Relaxed structures: Rh(001) on TiN(001) (rock salt structure)

The metal film is strained to fit the substrate, and the learned potential PET-MAD placed it. DFT then relaxed the substrate's upper half and the film's two nearest planes, with the rest of the film rigid.

The interface (40 N, 52 Rh and 40 Ti atoms), relaxed in r2SCAN+rVV10:
132
Lattice="2.9876 8.9629 0 -8.9629 2.9876 0 0 0 25.5551" pbc="T T F"
N 0 0 5.5
N -5.976 2.987 5.5
N -2.988 2.987 5.5
N 0 2.987 5.5
N -5.976 5.975 5.5
N -2.988 5.975 5.5
N 0 5.975 5.5
N -5.976 8.963 5.5
N -2.988 8.963 5.5
N 0 8.963 5.5
Ti -4.482 1.493 5.66
Ti -1.494 1.493 5.66
Ti -7.469 4.481 5.66
Ti -4.482 4.481 5.66
Ti -1.494 4.481 5.66
Ti 1.494 4.481 5.66
Ti -4.482 7.469 5.66
Ti -1.494 7.469 5.66
Ti 1.493 7.469 5.66
Ti -4.482 10.456 5.66
Ti 0 0 7.657
N -4.481 1.494 7.657
N -1.494 1.494 7.657
Ti -5.975 2.988 7.657
Ti -2.988 2.988 7.657
Ti 0 2.988 7.657
N -7.469 4.481 7.657
N -4.481 4.481 7.657
N -1.494 4.481 7.657
N 1.494 4.481 7.657
Ti -5.975 5.975 7.657
Ti -2.988 5.975 7.657
Ti 0 5.975 7.657
N -4.482 7.469 7.657
N -1.494 7.469 7.657
N 1.494 7.469 7.657
Ti -5.975 8.963 7.657
Ti -2.988 8.963 7.657
Ti 0 8.963 7.657
N -4.481 10.457 7.657
Ti -1.494 1.495 9.767
N -8.96 2.992 9.814
N -5.975 2.989 9.83
N -2.991 2.986 9.814
N 0.001 2.985 9.807
Ti -7.465 4.492 9.768
Ti -4.472 4.478 9.768
Ti -1.485 4.494 9.767
Ti 1.482 4.491 9.768
N -5.972 5.973 9.815
N -2.991 5.976 9.807
N 0 5.976 9.785
Ti -4.482 7.47 9.767
Ti -1.482 7.461 9.767
Ti 1.486 7.458 9.767
N -5.972 8.964 9.806
N -2.99 8.967 9.814
N -0.001 8.967 9.806
Ti -1.498 10.448 9.768
Ti -4.49 10.462 9.768
N -1.493 4.497 11.745
N 1.48 4.484 11.745
N -1.478 7.471 11.748
N 1.494 7.456 11.746
N -1.494 1.496 11.809
N -4.481 7.471 11.809
N -4.474 1.493 11.899
N -7.477 4.487 11.902
N -4.478 4.49 11.902
N -4.484 10.45 11.899
Ti -5.977 2.988 12.036
Ti -2.965 2.997 12.018
Ti -0.023 3.034 12.039
Ti -5.983 6 12.017
Ti -2.942 5.999 12.034
Ti -6.018 8.941 12.038
Ti -2.978 8.941 12.017
Ti 0.022 8.921 12.035
Ti 2.963 8.956 12.016
Ti 0.002 5.977 12.223
Rh -3.933 4.592 13.945
Rh -7.559 5.036 13.944
Rh -1.389 9.933 13.942
Rh -5.012 10.373 13.941
Rh -0.189 4.165 14.349
Rh -1.82 6.189 14.346
Rh -0.705 0.456 14.366
Rh -2.264 2.562 14.367
Rh 1.835 5.796 14.353
Rh -5.527 6.707 14.362
Rh 0.204 7.82 14.351
Rh -3.421 8.265 14.371
Rh -5.967 3.005 14.462
Rh -0.415 2.298 16.23
Rh -4.12 2.779 16.214
Rh -7.814 3.231 16.213
Rh -2.07 4.38 16.203
Rh -5.741 4.853 16.213
Rh -3.686 6.417 16.23
Rh -7.341 6.902 16.204
Rh 2.086 7.606 16.207
Rh -1.605 8.071 16.206
Rh -5.261 8.557 16.229
Rh 0.432 9.686 16.229
Rh -3.205 10.121 16.213
Rh 0.007 5.993 16.279
Rh -0.681 0.478 18.155
Rh -2.29 2.546 18.155
Rh -5.967 3.006 18.155
Rh -0.221 4.155 18.155
Rh -3.898 4.614 18.155
Rh -7.575 5.074 18.155
Rh 1.847 5.764 18.155
Rh -1.83 6.223 18.155
Rh -5.507 6.683 18.155
Rh 0.238 7.832 18.155
Rh -3.439 8.292 18.155
Rh -1.37 9.9 18.155
Rh -5.047 10.36 18.155
Rh -0.451 2.316 20.049
Rh -4.128 2.776 20.049
Rh -7.805 3.236 20.049
Rh -2.06 4.385 20.049
Rh -5.737 4.844 20.049
Rh 0.009 5.993 20.049
Rh -3.669 6.453 20.049
Rh -7.346 6.913 20.049
Rh 2.077 7.602 20.049
Rh -1.6 8.062 20.049
Rh -5.277 8.521 20.049
Rh 0.468 9.671 20.049
Rh -3.209 10.13 20.049

The substrate's slab alone (40 N and 40 Ti atoms), relaxed in r2SCAN+rVV10:
80
Lattice="2.9876 8.9629 0 -8.9629 2.9876 0 0 0 25.5551" pbc="T T F"
N 0 0 5.5
N -5.976 2.987 5.5
N -2.988 2.987 5.5
N 0 2.987 5.5
N -5.976 5.975 5.5
N -2.988 5.975 5.5
N 0 5.975 5.5
N -5.976 8.963 5.5
N -2.988 8.963 5.5
N 0 8.963 5.5
Ti -4.482 1.493 5.66
Ti -1.494 1.493 5.66
Ti -7.469 4.481 5.66
Ti -4.482 4.481 5.66
Ti -1.494 4.481 5.66
Ti 1.494 4.481 5.66
Ti -4.482 7.469 5.66
Ti -1.494 7.469 5.66
Ti 1.493 7.469 5.66
Ti -4.482 10.456 5.66
Ti 0 0 7.657
N -4.481 1.494 7.657
N -1.494 1.494 7.657
Ti -5.975 2.988 7.657
Ti -2.988 2.988 7.657
Ti 0 2.988 7.657
N -7.469 4.481 7.657
N -4.481 4.481 7.657
N -1.494 4.481 7.657
N 1.494 4.481 7.657
Ti -5.975 5.975 7.657
Ti -2.988 5.975 7.657
Ti 0 5.975 7.657
N -4.482 7.469 7.657
N -1.494 7.469 7.657
N 1.494 7.469 7.657
Ti -5.975 8.963 7.657
Ti -2.988 8.963 7.657
Ti 0 8.963 7.657
N -4.481 10.457 7.657
Ti -4.481 1.494 9.746
Ti -1.493 1.494 9.746
Ti -7.469 4.481 9.746
Ti -4.481 4.481 9.746
Ti -1.493 4.481 9.746
Ti 1.494 4.481 9.746
Ti -4.481 7.469 9.746
Ti -1.493 7.469 9.746
Ti 1.494 7.469 9.746
Ti -4.481 10.457 9.746
N 0.001 0 9.786
N -5.975 2.988 9.786
N -2.987 2.988 9.786
N 0 2.988 9.786
N -5.975 5.975 9.786
N -2.987 5.975 9.786
N 0 5.975 9.786
N -5.975 8.963 9.786
N -2.987 8.963 9.786
N 0 8.963 9.786
Ti 0.001 0 11.768
Ti -5.975 2.988 11.768
Ti -2.987 2.988 11.768
Ti 0.001 2.988 11.768
Ti -5.975 5.976 11.768
Ti -2.987 5.976 11.768
Ti 0.001 5.976 11.768
Ti -5.975 8.963 11.768
Ti -2.987 8.963 11.768
Ti 0.001 8.963 11.768
N -4.481 1.494 11.925
N -1.493 1.494 11.925
N -7.468 4.482 11.925
N -4.481 4.482 11.925
N -1.493 4.482 11.925
N 1.494 4.482 11.925
N -4.481 7.469 11.925
N -1.493 7.469 11.925
N 1.494 7.469 11.925
N -4.481 10.457 11.925

The strained film alone (52 Rh atoms), relaxed in r2SCAN+rVV10:
52
Lattice="2.9876 8.9629 0 -8.9629 2.9876 0 0 0 25.5551" pbc="T T F"
Rh -0.493 0.662 14.166
Rh -2.102 2.73 14.166
Rh -5.779 3.19 14.166
Rh -0.034 4.339 14.166
Rh -3.711 4.799 14.166
Rh -7.388 5.258 14.166
Rh -1.642 6.407 14.166
Rh -5.32 6.867 14.166
Rh 0.426 8.016 14.166
Rh -3.251 8.476 14.166
Rh -6.928 8.935 14.166
Rh -1.183 10.084 14.166
Rh -4.86 10.544 14.166
Rh -2.335 0.891 16.047
Rh -0.267 2.499 16.047
Rh -3.944 2.959 16.047
Rh -7.621 3.419 16.047
Rh -1.875 4.568 16.047
Rh -5.552 5.027 16.047
Rh 0.193 6.176 16.047
Rh -3.484 6.636 16.047
Rh -7.161 7.096 16.047
Rh 2.261 7.785 16.047
Rh -1.416 8.245 16.047
Rh -5.093 8.704 16.047
Rh -3.024 10.313 16.047
Rh -0.497 0.661 17.982
Rh -2.106 2.729 17.982
Rh -5.783 3.189 17.982
Rh -0.038 4.338 17.982
Rh -3.715 4.798 17.982
Rh -7.392 5.257 17.982
Rh -1.646 6.406 17.982
Rh -5.323 6.866 17.982
Rh 0.422 8.015 17.982
Rh -3.255 8.475 17.982
Rh -6.932 8.934 17.982
Rh -1.187 10.083 17.982
Rh -4.864 10.543 17.982
Rh -2.336 0.891 19.876
Rh -0.267 2.499 19.876
Rh -3.945 2.959 19.876
Rh -7.622 3.419 19.876
Rh -1.876 4.568 19.876
Rh -5.553 5.027 19.876
Rh 0.192 6.176 19.876
Rh -3.485 6.636 19.876
Rh -7.162 7.096 19.876
Rh 2.261 7.785 19.876
Rh -1.417 8.245 19.876
Rh -5.094 8.704 19.876
Rh -3.025 10.313 19.876
